Relaxed structures from a DFT study of gaseous Al(tBu); name: (tert-butyl)aluminium

They can include metastable forms and fragments. An ion may have rearranged or come apart. Learned potentials proposed many of the starting structures.

The neutral form of Al(tBu) (1 Al, 4 C and 9 H atoms, singlet), relaxed in ωB97X-D3(BJ):
14
pbc="F F F"
Al 2.256 -0.615 -0.407
C -0.013 1.094 -0.966
C 0.35 -0.092 -0.063
C -0.549 -1.296 -0.383
C 0.203 0.3 1.414
H 0.095 0.847 -2.038
H -1.062 1.415 -0.815
H 0.624 1.975 -0.768
H -0.305 -2.173 0.244
H -1.618 -1.064 -0.208
H -0.458 -1.612 -1.438
H 0.47 -0.53 2.092
H 0.845 1.159 1.68
H -0.838 0.591 1.656

The cation of Al(tBu) (1 Al, 4 C and 9 H atoms, charge +1, doublet), relaxed in ωB97X-D3(BJ):
14
pbc="F F F"
Al 2.252 -0.6 -0.393
C -0.006 1.113 -0.989
C 0.175 -0.047 -0.031
C -0.553 -1.326 -0.392
C 0.203 0.308 1.443
H 0.124 0.821 -2.043
H -1.045 1.481 -0.888
H 0.654 1.965 -0.76
H -0.273 -2.174 0.254
H -1.636 -1.158 -0.242
H -0.42 -1.61 -1.448
H 0.481 -0.545 2.083
H 0.862 1.162 1.665
H -0.819 0.609 1.742
